Relaxed point defects in ReSi (P213)

Each is one defect in a periodic cell, named by the atoms that it adds and removes. Nearby atoms may have rearranged, and its site needn't be the most stable one. Unless it was free, the lattice is the bulk crystal's, which may come from another functional.

One Re vacancy (Re31Si32), relaxed in r2SCAN:
63
Lattice="9.5372 0 0 0 9.5372 0 0 0 9.5372" pbc="T T T"
Si 2.85 4.337 0.466
Si 7.63 4.313 0.456
Re 5.321 5.317 0.54
Si 2.686 9.195 0.522
Si 7.646 9.161 0.477
Re 5.321 0.558 0.563
Re 0.563 5.321 0.558
Si 1.785 1.785 1.785
Re 4.182 7.742 1.806
Re 8.96 7.727 1.842
Si 6.741 1.937 1.892
Re 4.179 2.918 1.851
Re 9.034 2.934 1.875
Si 1.892 6.741 1.937
Si 6.684 6.706 1.927
Si 9.195 0.522 2.686
Si 4.337 0.466 2.85
Si 4.325 5.234 2.816
Si 9.084 5.225 2.821
Re 1.851 4.179 2.918
Re 6.578 4.21 2.924
Re 1.875 9.034 2.934
Re 6.606 8.985 2.93
Re 7.742 1.806 4.182
Re 2.918 1.851 4.179
Re 2.924 6.578 4.21
Re 7.707 6.607 4.222
Si 0.466 2.85 4.337
Si 5.234 2.816 4.325
Si 0.456 7.63 4.313
Si 5.203 7.606 4.301
Si 2.816 4.325 5.234
Si 7.606 4.301 5.203
Si 2.821 9.084 5.225
Si 7.612 9.094 5.22
Re 5.317 0.54 5.321
Re 0.558 0.563 5.321
Re 0.54 5.321 5.317
Re 5.332 5.332 5.332
Re 4.21 2.924 6.578
Re 8.985 2.93 6.606
Re 4.222 7.707 6.607
Re 8.992 7.726 6.617
Si 1.937 1.892 6.741
Si 6.706 1.927 6.684
Si 1.927 6.684 6.706
Si 6.705 6.705 6.705
Si 4.313 0.456 7.63
Si 9.161 0.477 7.646
Si 4.301 5.203 7.606
Si 9.094 5.22 7.612
Re 1.806 4.182 7.742
Re 6.607 4.222 7.707
Re 1.842 8.96 7.727
Re 6.617 8.992 7.726
Re 7.727 1.842 8.96
Re 2.934 1.875 9.034
Re 2.93 6.606 8.985
Re 7.726 6.617 8.992
Si 5.225 2.821 9.084
Si 5.22 7.612 9.094
Si 0.522 2.686 9.195
Si 0.477 7.646 9.161
